Relaxed surfaces of ZrTi2N3 (P-3m1)

Miller indices refer to the conventional cell with roughly a = 3.1 Å, c = 7.5 Å. A slab's termination, or an adsorbate's site, needn't be the most stable one. Unless it was free, the lattice is the bulk crystal's, which may come from another functional.

A (10-12) slab (15 N, 10 Ti and 5 Zr atoms), relaxed in r2SCAN:
30
Lattice="3.0834 0 0 0 9.2372 0 0 0 23.8579" pbc="T T F"
N 1.542 4.517 7.439
N 1.542 7.796 7.55
N 1.542 1.509 7.591
Zr 0 6.176 7.583
Ti 0 2.994 7.702
Ti 0 0.031 7.778
N 0 2.967 9.698
Zr 1.542 4.619 9.73
Ti 1.542 1.482 9.752
N 0 6.252 9.762
Ti 1.542 7.714 9.776
N 0 9.218 9.776
N 1.542 1.41 11.883
Zr 0 3.062 11.929
N 1.542 7.68 11.929
Ti 0 9.162 11.884
N 1.542 4.713 11.975
Ti 0 6.198 11.974
Zr 1.542 1.505 14.128
Ti 1.542 4.641 14.106
N 0 6.143 14.082
Ti 1.542 7.646 14.082
N 0 9.109 14.096
N 0 3.157 14.159
Ti 0 6.092 16.08
Ti 0 3.13 16.156
N 1.542 4.615 16.267
N 1.542 7.565 16.308
Zr 0 9.184 16.275
N 1.542 1.607 16.419
